Relaxed surfaces of Ca11Al14O32 (C2)

Miller indices refer to the conventional cell with roughly a = 17.0 Å, b = 12.0 Å, c = 12.0 Å, beta = 134.7°. A slab's termination, or an adsorbate's site, needn't be the most stable one. Unless it was free, the lattice is the bulk crystal's, which may come from another functional.

A (021) slab (42 Al, 33 Ca and 96 O atoms), relaxed in r2SCAN with the first 69 atoms held:
171
Lattice="10.3886 0 0 -0.1276 16.9711 0 0 0 29.3672" pbc="T T F"
O 8.929 1.368 11.846
O 3.59 2.78 11.815
O 4.553 6.858 11.996
O 9.789 14.836 12.067
O 2.005 8.859 12.421
O 7.192 12.342 12.405
Ca 6.642 7.464 12.592
O 8.083 9.468 12.628
O 2.891 11.719 12.565
Ca 1.436 13.686 12.558
O 9.051 6.472 12.683
O 3.719 14.665 12.698
Ca 10.386 0 13.081
Al 8.049 2.038 13.243
O 1.099 2.14 13.199
Al 2.846 2.134 13.242
O 3.626 0.524 13.251
O 6.398 1.632 13.271
O 8.789 3.657 13.252
Ca 10.144 8.484 13.333
Ca 4.94 12.727 13.301
Al 2.298 10.315 13.387
Al 7.486 10.898 13.388
Ca 8.374 13.879 13.734
Al 8.495 5.278 13.84
Ca 3.261 7.321 13.794
Al 3.235 15.892 13.842
O 1.528 15.605 14.031
O 6.87 5.707 14.147
O 0.723 10.496 14.16
O 5.927 10.788 14.236
O 8.946 1.312 14.604
O 5.493 7.953 14.609
O 0.26 13.305 14.617
O 3.515 2.775 14.727
O 3.316 9.674 14.693
O 8.495 11.607 14.665
O 9.311 15.641 14.937
O 1.114 7.495 15.032
O 6.314 13.73 14.993
Ca 5.138 1.15 15.087
Ca -0.004 3.078 15.097
Al 5.017 9.55 15.066
Al 10.201 11.678 15.079
O 4.151 5.69 15.191
O 9.455 5.344 15.311
Al 5.77 6.339 15.33
Al 0.508 14.92 15.323
O 4.157 15.762 15.319
Al 3.352 4.229 15.64
Al 8.432 16.957 15.667
O 1.636 4.619 15.778
Al 0.604 6.056 15.84
Al 5.73 15.126 15.837
O 6.732 16.587 15.8
Ca 6.817 11.756 16.349
Ca 1.619 9.492 16.393
O 5.407 9.827 16.741
O 0.069 11.24 16.71
O 1.032 15.317 16.892
O 6.396 6.324 16.962
O 9 0.347 17.316
O 3.798 3.83 17.3
O 4.69 0.956 17.523
O 9.886 3.207 17.46
Ca 8.43 5.175 17.454
Ca 3.12 15.924 17.487
O 0.326 6.153 17.593
O 5.53 14.931 17.579
O 5.632 0.228 7.628
O 0.437 4.002 7.58
O 6.707 3.115 7.808
O 1.403 1.055 7.927
O 7.2 5.943 7.937
O 2.085 15.218 7.872
Ca 0.126 16.213 7.891
Ca 5.381 4.751 8.002
Ca 8.644 4.225 8.206
Ca 3.465 0.051 8.256
Ca 3.511 8.693 8.395
O 7.022 8.97 8.362
Al 5.961 1.714 8.459
Al 0.717 2.524 8.477
O 4.536 10.552 8.516
O 1.854 12.242 8.453
Al 6.198 10.403 8.669
O 9.672 10.473 8.674
Al 0.844 10.939 8.801
Al 6.798 7.312 8.872
Al 1.614 13.93 8.897
Ca 1.354 5.305 9.074
O 5.018 7.177 9.076
Ca 6.482 15.905 9.119
O 4.386 2.185 9.199
O -0.065 14.229 9.224
O 9.532 2.295 9.331
O 8.919 16.451 9.625
O 3.769 4.881 9.723
O 1.927 9.855 9.677
O 6.984 11.334 9.827
O 6.869 1.129 9.9
O 1.652 3.189 9.868
O 2.476 7.258 9.942
Al 8.588 1.087 10.149
Al 3.37 3.215 10.179
O 9.817 5.227 10.177
Ca 8.519 9.567 10.242
Ca 3.41 11.73 10.186
O 7.603 14.189 10.234
O 4.527 16.072 10.236
Al 4.047 6.484 10.406
O 7.651 7.306 10.431
O 2.483 13.89 10.444
Al 9.218 14.854 10.398
Al 1.552 8.505 10.767
Al 6.78 12.781 10.757
Al 9.209 6.634 10.948
O 10.264 8.08 10.884
O 5.07 13.189 10.868
Al 3.996 14.618 10.968
Ca 5.152 1.082 11.505
Ca 10.323 3.245 11.455
Ca 6.895 8.437 17.83
O 7.963 10.626 18.043
O 0.053 8.978 18.08
Al 9.71 10.598 18.146
O 5.254 12.096 18.122
Ca 6.69 0.032 18.225
Ca 1.503 4.121 18.188
O 2.922 10.024 18.188
Al 4.58 10.464 18.215
Al 9.264 1.825 18.279
Al 4.06 2.354 18.283
Ca 5.006 5.253 18.551
Ca 10.111 15.924 18.577
Al 10.233 7.402 18.77
Al 4.976 13.713 18.752
O 2.483 2.12 19.022
O 7.666 2.092 18.956
O 3.345 14.181 19.049
O 8.524 7.077 19.075
O 0.226 13.942 19.153
O 5.654 7.194 19.259
O 10.262 1.194 19.594
O 5.057 3.043 19.583
O 5.455 9.847 19.677
O 10.252 11.118 19.75
O 7.082 4.873 19.752
O 1.723 16.219 19.761
Ca 7.044 11.476 19.925
Al 1.832 14.382 19.916
O 2.901 5.211 19.977
Ca 1.7 9.768 19.963
Al 1.583 0.981 20.119
Al 6.767 3.139 20.105
Al 7.16 6.606 20.149
O 0.987 7.455 20.107
O 6.157 13.675 20.066
O 7.961 16.011 20.066
Al 2.531 6.808 20.421
Al -0.06 12.764 20.402
Al 7.654 14.389 20.449
Al 5.258 8.309 20.563
O 8.636 13.072 20.924
O 3.543 8.078 20.95
Ca 8.612 1.015 21.202
Ca 3.34 3.158 21.155
O 1.454 13.2 21.188
O 6.673 7.694 21.44
O 1.908 1.712 21.627
O 7.129 2.439 21.61

A (20-1) slab (28 Al, 22 Ca and 64 O atoms), relaxed in r2SCAN with the first 56 atoms held:
114
Lattice="10.3886 0 0 -3.4737 9.7906 0 0 0 31.7963" pbc="T T F"
O -0.135 2.215 11.773
Al 1.564 2.35 12.143
Ca 3.391 4.936 12.143
Ca 6.67 9.579 12.143
O 2.005 0.703 12.513
O 7.02 4.769 12.667
O 8.083 0.499 13.123
Ca -1.854 6.525 13.167
Al 1.543 7.852 13.218
Ca 8.531 2.936 13.303
O -0.158 8.226 13.34
O 1.951 3.42 13.463
O 1.934 6.179 13.504
O -0.597 4.754 13.776
Al -1.175 9.535 13.974
Al 1.054 4.785 14.182
O -2.751 8.763 14.159
O 4.493 4.83 14.284
Al 6.24 4.786 14.278
O 2.453 8.689 14.451
Al 4.012 9.537 14.557
O 6.909 3.305 14.927
O 6.983 6.217 14.916
Ca 3.389 2.937 15.231
Al 6.728 7.851 15.346
O 5.021 8.264 15.273
O 2.891 0.574 15.373
Ca 3.343 6.581 15.43
O 1.795 4.784 15.801
O 7.192 0.737 15.995
Al 6.745 2.399 16.386
Ca 1.467 9.634 16.386
O 5.03 2.264 16.776
O 7.175 8.321 16.97
Ca 1.436 0.591 17.341
Al 1.5 4.205 17.425
O 2.84 7.947 17.398
O 2.46 2.735 17.498
Ca 4.9 9.207 17.54
O 7.545 2.856 17.844
O -0.125 3.9 17.855
Al 3.998 2.21 18.214
O 3.719 0.457 18.32
O 9.789 1.089 18.488
Al 9.164 2.721 18.493
O 2.056 5.368 18.612
Al 7.423 7.624 18.589
Al 2.257 7.111 18.798
O 7.946 6.057 18.995
O 5.837 8.013 19.308
O -1.946 8.919 19.267
O 0.683 7.632 19.431
Ca 6.654 4.262 19.468
O 4.508 3.025 19.648
Ca -0.353 5.465 19.604
Al -0.239 9.11 19.553
O 0.372 5.482 7.561
Ca 8.729 4.579 8.028
O -1.798 6.991 8.231
Al -0.104 6.966 8.179
O 3.766 3.475 8.471
Ca 1.637 4.115 8.899
O 5.907 7.489 8.906
O -0.483 3.13 9.015
Ca 4.763 5.371 8.974
O 0.735 7.945 9.242
Al 5.06 8.899 9.244
O 3.396 8.846 9.36
Al 7.482 7.018 9.593
O 7.197 5.247 9.706
O 9.161 0.45 10.04
Al 4.011 2.706 10.031
O 2.868 6.018 9.998
Al 2.287 7.652 10.014
Al 9.293 2.207 10.317
O 4.543 1.14 10.476
O 2.44 3.063 10.812
O 5.042 3.98 10.808
O 7.682 2.688 10.903
O -2.426 7.868 11.024
Ca -0.252 9.191 11.006
Al 6.757 4.176 11.057
Ca 6.558 0.626 11.226
O 1.988 8.347 11.605
O 8.921 3.403 20.126
O 3.253 7.172 20.246
Ca 10.139 0.14 20.619
Ca 3.246 4.737 20.594
Al 4.962 7.279 20.632
O 5.35 5.595 20.884
O 0.199 9.789 21.097
O 1.132 5.362 21.628
Al 8.377 2.949 21.737
Ca 5.311 1.488 21.808
O 6.701 3.407 21.774
O 5.469 8.336 21.891
O 8.553 1.243 22.009
Ca 1.373 7.809 21.97
O 1.03 0.493 22.421
Al 5.787 4.796 22.443
O 2.832 9.412 22.592
Al -0.796 9.766 22.602
O 4.186 3.987 22.731
Al 0.54 4.39 22.873
Al 4.544 9.508 22.872
O -0.965 3.645 22.951
O -0.705 8.11 23.076
O 3.551 1.325 23.433
Al 3.134 2.95 23.547
O 6.523 5.831 23.538
Ca 7.174 7.868 23.524
Ca -0.257 1.545 23.869
O 1.56 3.481 23.926
O 5.585 9.526 24.274

A (110) slab (28 Al, 22 Ca and 64 O atoms), relaxed in r2SCAN with the first 56 atoms held:
114
Lattice="10.3888 0 0 3.5212 9.7736 0 0 0 31.5971" pbc="T T F"
O 1.454 3.703 11.759
O 7.111 5.883 11.848
Al 8.824 6.2 11.82
Ca 1.927 1.354 11.891
O 5.615 0.858 12.118
O 9.162 7.885 12.121
Al 6.168 4.537 12.543
O 4.604 5.364 12.741
O 11.801 9.241 12.941
O 6.597 9.254 12.854
Al 8.329 9.25 12.885
Al 13.527 9.255 12.883
O 9.746 5.399 13.067
Al 11.288 4.533 13.174
O 3.974 7.881 13.633
O 0.454 0.836 13.672
O 7.053 3.662 13.702
O 12.333 5.831 13.752
Ca 7.12 1.418 13.914
Al 3.649 6.184 13.955
Ca 10.634 7.471 14.044
O 9.059 9.2 14.49
O 11.036 3.542 14.625
Al 10.535 1.914 15.01
Ca 8.716 4.436 15.025
Ca 5.457 9.13 15.016
O 8.858 2.013 15.415
O 3.974 5.795 15.587
O 10.168 6.195 16.01
Al 5.3 0.103 16.088
O 6.344 1.454 16.14
Ca 1.875 4.902 16.188
O 1.029 1.181 16.321
O 3.603 0.402 16.392
Al 7.789 2.103 16.847
O 7.744 3.84 17.052
Al 4.372 6.442 17.146
O 4.949 8.091 17.105
Al 2.531 1.575 17.195
O 9.242 8.705 17.329
O 2.774 3.243 17.422
Al 9.55 6.96 17.43
O 2.801 6.179 17.96
Ca 0.003 0.002 18.075
O 5.367 5.373 18.109
O 8 6.421 18.096
Al 7.037 4.944 18.172
O 8.334 1.242 18.267
Ca 6.981 8.532 18.278
O 2.277 0.713 18.736
O 10.549 6.895 18.898
Ca 3.663 4.261 19.236
Al 12.252 6.797 19.274
Ca 10.461 9.355 19.268
O 12.686 8.455 19.582
O 7.343 4.36 19.809
O 3.192 6.195 7.343
Al 1.971 5.13 7.777
O 3.453 0.948 7.865
O 10.71 5.401 7.975
Ca 8.264 9.044 7.991
O 7.88 6.772 8.235
Al 4.166 7.029 8.458
O 4.224 8.691 8.537
O 2.401 3.755 8.703
Al 9.552 6.537 8.73
Al 2.69 1.98 8.937
O 8.317 3.32 8.915
O 10.147 8.139 8.924
Al 7.809 1.751 9.11
O 6.228 1.223 9.472
Ca 7.013 5.112 9.468
Al 0.156 0.095 9.645
O 8.858 0.521 9.611
O 1.098 1.568 9.641
Ca 10.45 3.699 9.698
O 4.786 6.14 9.784
O 9.372 5.643 10.278
O 3.601 2.088 10.5
Al 5.307 1.934 10.774
Ca 3.541 4.409 10.813
Ca 10.698 9.109 10.763
O 5.786 3.585 11.084
O 3.933 9.266 11.304
Ca 5.417 7.483 11.676
Ca 8.769 2.491 20.124
Al 1.86 1.239 20.357
Ca 8.927 6.166 20.39
O 8.39 8.554 20.402
O 10.533 0.889 20.475
O 2.25 2.922 20.589
O 2.071 5.678 20.611
Al 12.998 9.345 21.074
O 7.903 0.332 21.252
O 10.016 4.158 21.319
Al 6.528 4.309 21.348
Al 11.759 4.241 21.42
O 4.815 4.442 21.415
O 2.784 0.503 21.692
O 7.222 2.842 21.895
Al 7.899 9.397 21.858
O 3.343 8.353 22.257
Ca 3.761 2.679 22.402
O 7.488 5.462 22.384
O 5.407 0.876 22.55
Ca 3.444 6.08 22.528
Al 7.158 1.218 22.602
O 2.168 4.205 22.979
O 7.375 8.298 23.138
Al 6.745 6.738 23.224
Ca 8.921 3.507 23.262
Ca 5.031 9.048 23.314
O 8.32 1.547 23.844
O 5.183 6.808 23.814

A (31-2) slab (42 Al, 33 Ca and 96 O atoms), relaxed in r2SCAN with the first 70 atoms held:
171
Lattice="10.3886 0 0 -0.08 17.0001 0 0 0 29.8564" pbc="T T F"
O 2.005 5.029 11.779
O 7.175 13.856 11.839
O 1.114 2.086 11.917
Ca 10.144 4.052 11.915
Ca 4.9 14.907 11.891
O 6.316 16.83 11.877
O 0.246 16.198 12.048
O 5.493 2.682 12.099
O 8.083 5.157 12.41
O 2.84 13.744 12.397
O 6.909 8.489 12.573
O 1.795 10.207 12.592
Ca 3.389 8.322 13.02
Al 2.298 4.928 13.524
O 8.442 15.52 13.532
O 3.316 3.477 13.628
Al 7.423 14.059 13.59
Al 5.017 3.092 13.709
Al 10.15 15.828 13.684
Al 7.486 5.221 14.029
Al 2.257 13.719 14.027
O 5.837 14.755 14.019
O 0.723 4.352 14.07
Ca 6.864 0.029 14.233
Ca 1.619 1.917 14.327
O 2.891 6.345 14.323
Al 6.745 8.432 14.289
Al 1.5 10.516 14.288
O 0.683 14.487 14.316
O 5.927 4.433 14.36
O 5.03 8.51 14.694
O 2.056 12.116 14.736
O 7.946 12.904 14.724
O 0.105 0.146 14.771
O 5.407 1.785 14.792
O 7.192 6.797 14.78
O 10.264 10.466 14.813
O 2.46 9.278 15.086
O 8.495 4.475 15.284
O 7.545 9.556 15.325
O 3.258 14.487 15.271
Ca 10.035 12.695 15.548
Al 4.958 14.788 15.524
Al 10.201 4.153 15.554
Ca 4.94 6.217 15.565
O 2.876 0.687 15.739
O 0.069 2.523 15.997
Ca 1.436 7.342 16.019
Al 3.998 9.18 15.968
Al 9.164 9.763 15.955
Ca 6.654 11.585 16.03
Al 4.528 0.915 16.076
O 7.966 1.005 16.141
O 5.345 16.374 16.134
Al 9.713 0.964 16.158
Ca 1.537 15.875 16.237
Ca 6.817 3.095 16.26
O 0.26 5.372 16.726
O 5.399 13.546 16.666
Ca 8.374 6.423 16.778
O 9.789 8.346 16.764
O 4.508 10.603 16.804
Ca 3.149 12.569 16.802
O 3.719 7.715 16.935
O 8.887 11.199 16.986
O 6.314 5.261 17.284
O 1.088 13.674 17.297
O 10.382 0.005 17.46
O 5.268 1.723 17.479
Ca 6.783 16.838 17.907
O 8.91 1.354 7.71
O 3.095 12.314 7.928
O 8.36 6.646 7.956
Ca 10.057 16.825 8.249
O 5.202 6.949 8.492
O -0.016 11.936 8.526
Al 1.709 11.665 8.841
Al 6.932 7.196 8.852
Al 9.344 13.23 8.948
Al 4.203 5.662 9.022
Al 8.477 2.064 9.202
Al 8.879 5.536 9.234
O 2.637 6.321 9.192
Al 3.617 13.346 9.241
O 7.785 12.671 9.256
Ca 3.537 8.542 9.45
O 9.781 14.799 9.418
O 3.492 15.131 9.529
O 8.85 3.78 9.567
Ca 8.572 10.323 9.589
O 1.565 0.062 9.746
O 6.937 8.759 9.701
O 1.913 10.131 9.693
Al 3.158 16.787 9.679
O 4.582 4.246 9.814
O 6.881 1.931 9.891
O 7.384 6.091 10.135
O 2.144 12.777 10.143
O 9.384 0.864 10.295
O 10.239 5.983 10.322
O 4.986 13 10.315
O 4.195 0.926 10.427
Al 1.559 6.276 10.584
Al 6.699 12.624 10.648
Ca 6.695 4.117 10.768
Ca 1.33 14.624 10.883
O 9.794 9.211 10.972
Al 0.525 0.704 11.107
Al 5.83 1.264 11.066
Al 1.089 9.401 11.141
Ca 3.232 3.078 11.209
O 1.959 7.856 11.233
Al 6.243 9.417 11.241
O 6.925 11.012 11.168
Ca 8.276 15.909 11.193
O 4.491 9.46 11.273
Ca 8.588 7.331 11.611
Ca 3.372 11.56 11.621
O 1.561 6.945 18.408
Al 5.676 13.441 18.41
Al 0.461 5.52 18.475
O 6.73 12.003 18.484
Al 3.255 7.341 18.591
Al 8.421 11.625 18.616
O 9.29 6.264 18.892
O 4.117 12.802 18.922
Al 0.513 13.745 18.937
Al 5.748 5.243 18.957
O 6.312 14.872 19.093
Al 5.013 2.014 19.202
O 4.165 6 19.248
Ca 10.336 8.404 19.169
Ca 4.894 10.539 19.19
Al 10.2 16.968 19.206
O 9.374 12.902 19.314
O 3.347 2.009 19.544
O 0.919 4.245 19.458
O 3.592 8.736 19.533
O 8.467 16.985 19.465
O 5.582 3.63 19.646
O 0.198 15.292 19.678
O 8.813 10.331 19.753
O 6.033 0.815 19.963
Ca 2.929 4.125 20.23
O 6.718 6.038 20.2
O 1.528 13.015 20.169
O 0.788 0.891 20.339
Ca 8.22 14.835 20.268
Al 8.471 6.188 20.474
Al 3.265 12.761 20.498
Al 7.821 9.194 20.579
O 6.188 9.385 20.606
O 1.102 9.55 20.611
Al 7.588 0.59 20.863
Al 2.405 1.395 20.909
O 3.408 11.09 20.936
Ca 0.226 11.383 20.905
O 8.765 7.863 20.952
Al 2.79 9.414 21.045
Ca 5.006 7.557 21.123
Ca 10.3 3.085 21.179
Ca 5.051 15.891 21.15
O 3.661 14.145 21.424
Ca 1.816 15.362 21.405
O 8.219 2.041 21.494
Ca 7.02 3.771 21.506
O 8.863 4.866 21.471
O 3.132 16.988 21.532
O 7.234 16.097 21.729
O 2.081 2.86 21.793
O 3.395 8.327 22.203

A (010) slab (28 Al, 22 Ca and 64 O atoms), relaxed in r2SCAN with the first 47 atoms held:
114
Lattice="11.9452 0 0 0.0003 12.0556 0 0 0 26.8345" pbc="T T F"
O 9.418 1.805 11.238
O 2.527 10.25 11.238
O 7.158 5.357 11.458
O 4.788 6.699 11.458
Al 8.73 0.212 11.674
Al 3.216 11.844 11.674
Ca 1.64 3.015 11.878
Ca 7.353 2.986 11.862
Al 10.463 3.023 11.879
Al 1.483 9.032 11.879
Ca 10.306 9.04 11.878
Ca 4.592 9.07 11.862
Al 8.753 5.822 12.072
Al 3.192 6.233 12.072
O 7.283 0.75 12.497
O 4.663 11.306 12.497
O 2.197 0.824 12.646
O 9.419 4.25 12.554
O 2.526 7.806 12.554
O 9.748 11.232 12.646
O 11.57 2.313 13.02
O 0.376 9.743 13.02
Ca 0 0 13.195
Al 5.973 0 13.331
Ca 5.973 6.028 13.503
O 3.653 5.505 13.611
O 8.292 6.551 13.611
O 6.75 3.851 14.111
O 5.196 8.204 14.111
O 1.743 3.438 14.239
O 10.203 8.617 14.239
O 5.318 1.215 14.432
O 6.627 10.841 14.432
Al 0.167 2.729 14.666
Al 11.779 9.327 14.666
Ca 3.005 1.355 14.828
Ca 8.941 10.7 14.828
Ca 9.012 4.415 14.923
Al 2.963 4.515 14.882
Al 8.983 7.54 14.882
Ca 2.933 7.641 14.923
Al 5.769 2.803 15.071
Al 6.177 9.252 15.071
O 0.726 1.143 15.263
O 11.219 10.912 15.263
O 4.163 3.407 15.529
O 7.782 8.649 15.529
Ca 0 0 7.609
O 2.241 0.363 7.755
O 9.705 11.692 7.755
O 4.203 2.602 8.294
O 7.743 9.454 8.294
O 11.169 2.011 8.384
O 0.777 10.044 8.384
O 0.752 4.72 8.459
O 11.193 7.336 8.459
Al 2.98 1.458 8.857
Ca 9.041 1.513 8.887
Ca 2.904 10.542 8.887
Al 8.966 10.597 8.857
Al 5.627 3.219 8.971
Ca 2.873 4.57 8.959
Ca 9.073 7.486 8.959
Al 6.319 8.837 8.971
Al 0.223 3.188 9.113
Al 11.722 8.868 9.113
O 5.181 4.833 9.364
O 6.764 7.222 9.364
O 7.096 2.664 9.546
O 4.849 9.391 9.546
O 1.837 2.577 9.63
O 10.109 9.478 9.63
O 3.599 0.437 10.122
O 8.346 11.619 10.122
Ca 0 6.028 10.183
Al 5.973 6.028 10.343
O 11.542 3.725 10.716
O 0.403 8.331 10.716
O 2.229 5.215 11.078
O 9.716 6.84 11.078
O 10.894 3.395 15.651
O 1.051 8.66 15.651
O 2.419 5.629 16.085
O 9.527 6.426 16.085
Al 0 0 16.374
Ca 5.973 0 16.442
O 6.465 2.294 16.644
O 5.481 9.761 16.644
O 3.788 0.826 17.159
O 8.559 4.19 17.229
O 3.387 7.866 17.229
O 8.158 11.229 17.159
O 10.732 0.701 17.428
O 1.214 11.354 17.428
Ca 10.504 3.078 17.725
Al 9.138 5.816 17.664
Al 2.807 6.24 17.664
Ca 1.442 8.978 17.725
Al 9.089 0.43 17.782
Al 2.857 11.626 17.782
Al 7.415 3.062 17.939
Ca 4.432 3.212 17.87
Ca 7.513 8.843 17.87
Al 4.531 8.994 17.939
O 8.554 1.841 18.537
O 3.884 5.252 18.542
O 8.061 6.804 18.542
O 3.392 10.215 18.537
O 10.636 5.268 18.552
O 1.309 6.788 18.552
O 6.264 3.786 18.964
O 5.682 8.269 18.964
Ca 5.973 6.028 19.186
Al 0 6.028 19.284
